Relaxed structures from a DFT study of the etch step (*O)3Si(OH) + H3PO4(g) → (*O)2Si(OH)(OPO(OH)2) + *OH (H3PO4 breaking the Si-O back bond) on α-cristobalite SiO2(101) with 4.9 single silanols per nm²

They can include metastable forms, forms that only their symmetry keeps from distorting, and reference structures, such as a clean host or a free molecule. Many lattices were held, and may come from another functional. Learned potentials proposed many of the starting structures, and made any amorphous part.

A slab (19 H, 68 O, 1 P and 32 Si atoms), relaxed in r2SCAN+rVV10 with the first 40 atoms held:
120
Lattice="12.8567 0 0 -2.0524 12.6918 0 0 0 27.5" pbc="T T F"
H 7.08 2.814 6
H 3.353 5.987 6
H -0.375 9.16 6
H 8.755 12.333 6
H 1.73 0.184 6.474
H 10.859 3.357 6.474
H 7.132 6.53 6.474
H 3.405 9.703 6.474
O 5.86 1.102 7.332
O 2.133 4.275 7.332
O 11.262 7.448 7.332
O 7.535 10.621 7.332
Si 6.589 2.542 7.355
Si 2.862 5.715 7.355
Si -0.866 8.888 7.355
Si 8.264 12.061 7.355
Si 2.254 0.295 7.843
O 9.267 0.518 7.773
Si 11.383 3.467 7.843
O 5.539 3.691 7.773
Si 7.656 6.64 7.843
O 1.812 6.864 7.773
Si 3.929 9.813 7.843
O 10.941 10.037 7.773
O 0 2.816 7.898
O 9.129 5.989 7.898
O 5.402 9.162 7.898
O 1.675 12.335 7.898
Si 5.232 0.017 8.345
O 2.383 1.84 8.29
Si 1.505 3.19 8.345
O 11.512 5.013 8.29
Si 10.634 6.363 8.345
O 7.785 8.186 8.29
Si 6.907 9.536 8.345
O 4.058 11.358 8.29
O 7.806 2.577 8.414
O 4.078 5.75 8.414
O 0.351 8.923 8.414
O 9.481 12.096 8.414
Si 9.098 1.715 8.845
Si 5.38 4.895 8.845
O 10.406 2.667 8.871
O 6.683 5.847 8.865
Si 1.65 8.065 8.858
O 2.954 9.02 8.863
Si 10.783 11.24 8.855
O -0.774 12.199 8.864
O 5.263 0.674 9.818
O 1.53 3.808 9.839
O 10.635 7 9.83
O 6.971 10.163 9.823
O 8.841 1.09 10.32
O 5.192 4.301 10.33
O 1.452 7.5 10.358
O 10.623 10.69 10.367
H 5.314 11.916 10.96
Si 4.6 0.475 11.274
O 0.009 2.233 11.292
Si 0.859 3.61 11.291
Si 9.997 6.837 11.3
O 5.52 8.512 11.307
Si 6.254 9.948 11.258
O 1.838 11.718 11.296
O 9.2 5.43 11.367
O 5.132 11.1 11.443
O 3.501 1.632 11.579
O -0.12 4.856 11.599
O 9.009 8.067 11.625
Si 9.378 1.346 11.83
Si 5.688 4.537 11.852
Si 1.967 7.71 11.885
Si -1.747 10.93 11.897
O 10.828 0.663 12.001
O 9.564 2.929 12.1
O 7.155 3.894 12.071
O 3.43 7.064 12.075
O 5.83 6.092 12.224
O -0.27 10.343 12.153
O 5.773 0.673 12.348
O 2.082 9.273 12.26
O -1.664 12.502 12.278
Si 12.332 1.138 12.35
O 1.999 3.574 12.444
Si 8.692 4.264 12.364
O 11.188 6.859 12.397
Si 4.966 7.449 12.4
O 7.418 10.034 12.381
Si 1.292 10.67 12.413
Si 3.371 2.764 12.736
O 4.611 3.788 12.789
Si -0.362 5.972 12.751
Si 8.75 9.206 12.758
O 8.356 0.647 12.855
O 0.924 6.941 12.861
O 10.046 10.174 12.854
Si 6.875 0.652 13.51
O 12.44 1.858 13.811
O 8.882 4.723 13.929
O 5.069 8.032 13.9
O 1.496 11.34 13.881
O 3.358 2.09 14.227
H 9.804 4.881 14.19
O -0.759 5.244 14.156
O 8.405 8.543 14.201
H 2.407 11.391 14.215
H 3.001 1.199 14.323
O 6.766 2.087 14.303
H 5.938 8.247 14.26
H -0.271 4.447 14.394
O 4.507 12.137 14.535
H 12.127 1.37 14.578
H 9.09 8.069 14.678
H 8.037 3.932 15.436
H 4.542 2.859 15.49
H 4.553 12.457 15.468
P 6.6 2.383 15.851
O 5.309 3.272 15.937
O 7.767 3.367 16.188
O 6.607 1.15 16.651

A slab (19 H, 68 O, 1 P and 32 Si atoms), relaxed in r2SCAN+rVV10 with the first 40 atoms held:
120
Lattice="12.8567 0 0 -2.0524 12.6918 0 0 0 27.5" pbc="T T F"
H 7.08 2.814 6
H 3.353 5.987 6
H -0.375 9.16 6
H 8.755 12.333 6
H 1.73 0.184 6.474
H 10.859 3.357 6.474
H 7.132 6.53 6.474
H 3.405 9.703 6.474
O 5.86 1.102 7.332
O 2.133 4.275 7.332
O 11.262 7.448 7.332
O 7.535 10.621 7.332
Si 6.589 2.542 7.355
Si 2.862 5.715 7.355
Si -0.866 8.888 7.355
Si 8.264 12.061 7.355
Si 2.254 0.294 7.843
O 9.266 0.518 7.774
Si 11.383 3.467 7.843
O 5.539 3.691 7.774
Si 7.656 6.64 7.843
O 1.812 6.864 7.774
Si 3.929 9.813 7.843
O 10.942 10.037 7.774
O 0 2.816 7.898
O 9.129 5.989 7.898
O 5.402 9.162 7.898
O 1.675 12.335 7.898
Si 5.232 0.017 8.345
O 2.383 1.84 8.29
Si 1.505 3.19 8.345
O 11.512 5.013 8.29
Si 10.634 6.363 8.345
O 7.785 8.186 8.29
Si 6.907 9.536 8.345
O 4.058 11.358 8.29
O 7.806 2.577 8.414
O 4.078 5.75 8.414
O 0.351 8.923 8.414
O 9.48 12.096 8.414
Si 9.104 1.716 8.849
Si 5.379 4.895 8.844
O 10.405 2.672 8.868
O 6.683 5.848 8.865
Si 1.65 8.063 8.854
O 2.953 9.021 8.864
Si 10.784 11.239 8.853
O -0.773 12.198 8.863
O 5.245 0.656 9.833
O 1.528 3.855 9.814
O 10.63 7.013 9.824
O 6.965 10.164 9.824
O 8.898 1.092 10.337
O 5.194 4.299 10.33
O 1.452 7.47 10.342
O 10.622 10.671 10.356
H 5.353 11.988 10.896
O -0.009 2.28 11.232
Si 0.829 3.665 11.25
Si 4.57 0.526 11.299
Si 9.974 6.914 11.291
O 5.458 8.593 11.335
Si 6.238 10.003 11.26
O 9.109 5.55 11.387
O 5.167 11.206 11.429
O 1.783 11.787 11.384
O 3.519 1.732 11.57
O -0.162 4.907 11.551
O 9.026 8.181 11.587
Si 9.414 1.448 11.84
Si 5.672 4.576 11.85
Si 1.951 7.716 11.868
Si -1.747 10.962 11.877
O 9.581 3.048 11.992
O 10.853 0.796 12.137
O 7.133 3.926 12.106
O 3.412 7.074 12.097
O 5.828 6.143 12.169
O 2.073 9.289 12.176
O -0.294 10.333 12.166
O -1.628 12.547 12.161
Si 8.671 4.332 12.343
O 5.746 0.703 12.38
Si 12.404 1.193 12.352
O 1.966 3.657 12.4
O 11.159 6.905 12.394
Si 4.945 7.482 12.4
O 7.39 10.077 12.396
Si 1.266 10.664 12.438
Si 3.331 2.849 12.741
Si -0.395 6.003 12.723
O 4.59 3.862 12.81
O 0.896 6.967 12.849
Si 8.748 9.283 12.751
O 8.347 0.843 12.881
O 10.019 10.278 12.858
Si 6.869 0.726 13.51
O -0.223 1.83 13.835
O 8.885 4.711 13.93
O 5.072 8.016 13.919
O 1.465 11.179 13.958
O -0.8 5.25 14.115
H 0.658 1.715 14.215
O 3.112 2.159 14.191
H 9.808 4.87 14.189
O 8.437 8.577 14.183
O 6.624 2.136 14.345
H -0.33 4.438 14.337
H 5.947 8.239 14.255
H 2.371 11.311 14.267
O 4.611 12.173 14.52
H 9.17 8.217 14.688
H 3.774 2.334 14.877
H 7.889 4.11 15.247
H 4.904 12.372 15.427
P 6.677 2.411 15.885
O 7.319 3.824 16.001
O 5.138 2.674 16.259
O 7.245 1.314 16.677
H 4.916 2.201 17.071
